Relaxed crystal structures

WTeSe (Pnma), relaxed in r2SCAN+rVV10:
{"group": "Pnma", "cell": {"a": 14.061, "b": 3.416, "c": 5.898}, "sites": [["W", "4c", 0.2496, 0.25, 0.0618], ["Te", "4c", 0.3835, 0.25, 0.3943], ["Se", "4c", 0.1362, 0.25, 0.3953]]}

Cu4Ga3BTe8 (C2), relaxed in r2SCAN+rVV10:
{"group": "C2", "cell": {"a": 8.36, "b": 11.694, "c": 8.359, "beta": 90.01}, "sites": [["Cu", "2a", 0, 0.01, 0], ["Cu", "2b", 0, 0.5046, 0.5], ["Cu", "4c", 0.2464, 0.2562, 0.7605], ["B", "2a", 0, 0.5043, 0], ["Ga", "2b", 0, 0.0079, 0.5], ["Ga", "4c", 0.2513, 0.2564, 0.2411], ["Te", "4c", 0.2684, 0.1169, 0.9936], ["Te", "4c", 0.5056, 0.8905, 0.7703], ["Te", "4c", 0.7457, 0.1363, 0.4934], ["Te", "4c", 0.0079, 0.8825, 0.2432]]}

Cu4Ga3AlTe8 (P-4), relaxed in r2SCAN+rVV10:
{"group": "P-4", "cell": {"a": 6.012, "c": 11.946}, "sites": [["Cu", "1a", 0, 0, 0], ["Cu", "1d", 0.5, 0.5, 0.5], ["Cu", "2g", 0, 0.5, 0.25], ["Al", "1c", 0.5, 0.5, 0], ["Ga", "1b", 0, 0, 0.5], ["Ga", "2g", 0, 0.5, 0.7494], ["Te", "4h", 0.2395, 0.2502, 0.1247], ["Te", "4h", 0.7379, 0.7502, 0.6249]]}

Cu4Ga3AlTe8 (C2), relaxed in r2SCAN+rVV10:
{"group": "C2", "cell": {"a": 8.494, "b": 11.955, "c": 8.504, "beta": 90.01}, "sites": [["Cu", "2a", 0, -0.0013, 0], ["Cu", "2b", 0, 0.5, 0.5], ["Cu", "4c", 0.25, 0.2493, 0.7502], ["Al", "2a", 0, 0.4994, 0], ["Ga", "2b", 0, -0.0006, 0.5], ["Ga", "4c", 0.2504, 0.2494, 0.2511], ["Te", "4c", 0.2447, 0.1241, 0.9952], ["Te", "4c", 0.5052, 0.8749, 0.7448], ["Te", "4c", 0.7441, 0.1244, 0.4934], ["Te", "4c", 0.0063, 0.8744, 0.2442]]}

Cu4Ga3AlTe8 (P-4m2), relaxed in r2SCAN+rVV10:
{"group": "P-4m2", "cell": {"a": 8.466, "c": 6.021}, "sites": [["Al", "1a", 0, 0, 0], ["Ga", "1b", 0.5, 0.5, 0], ["Ga", "2g", 0, 0.5, 0.0015], ["Cu", "4i", 0.2503, 0.2503, 0.5], ["Te", "4j", 0.2496, 0, 0.2633], ["Te", "4k", 0.2503, 0.5, 0.2651]]}
